Relaxed surfaces of RbTi3Sc2N6 (P-3m1)

Miller indices refer to the conventional cell with roughly a = 3.1 Å, c = 16.5 Å. A slab's termination, or an adsorbate's site, needn't be the most stable one. Unless it was free, the lattice is the bulk crystal's, which may come from another functional.

A (01-14) slab (30 N, 5 Rb, 10 Sc and 15 Ti atoms), relaxed in r2SCAN:
60
Lattice="3.0885 0 0 0 19.814 0 0 0 25.8697" pbc="T T F"
Rb 0 6.95 7.647
N 1.544 9.564 7.976
Ti 0 10.663 8.304
N 1.544 12.373 8.345
Sc 0 13.814 8.387
N 1.544 15.519 8.457
Sc 0 0.164 8.612
N 1.544 1.727 8.639
N 1.544 18.368 8.59
Ti 0 16.92 8.688
N 1.544 4.537 8.842
Ti 0 3.274 8.891
N 0 10.863 10.263
Rb 1.544 8.38 10.489
Ti 1.544 12.092 10.466
N 0 13.718 10.537
N 0 16.861 10.637
Sc 1.544 15.226 10.659
N 0 0.032 10.765
N 0 3.207 10.804
Ti 1.544 4.889 10.84
Ti 1.544 18.397 10.78
Sc 1.544 1.572 10.853
N 0 6.07 11.082
N 1.544 12.328 12.511
Ti 0 13.516 12.768
N 1.544 15.156 12.835
Ti 0 0 12.935
Rb 0 9.907 12.935
Sc 0 16.707 12.859
N 1.544 18.303 12.853
N 1.544 1.511 13.017
Sc 0 3.107 13.011
N 1.544 4.658 13.034
Ti 0 6.298 13.102
N 1.544 7.486 13.359
N 0 13.744 14.788
Ti 1.544 14.925 15.03
Sc 1.544 18.242 15.017
Ti 1.544 1.417 15.09
N 0 16.607 15.066
N 0 19.782 15.105
N 0 2.953 15.233
Sc 1.544 4.588 15.211
N 0 6.096 15.332
Ti 1.544 7.722 15.403
Rb 1.544 11.434 15.38
N 0 8.951 15.606
N 1.544 15.277 17.028
Ti 0 16.54 16.979
Ti 0 2.894 17.182
N 1.544 18.087 17.231
N 1.544 1.446 17.28
Sc 0 19.65 17.258
N 1.544 4.295 17.412
Sc 0 6 17.483
N 1.544 7.441 17.525
Ti 0 9.151 17.565
N 1.544 10.25 17.894
Rb 0 12.864 18.222
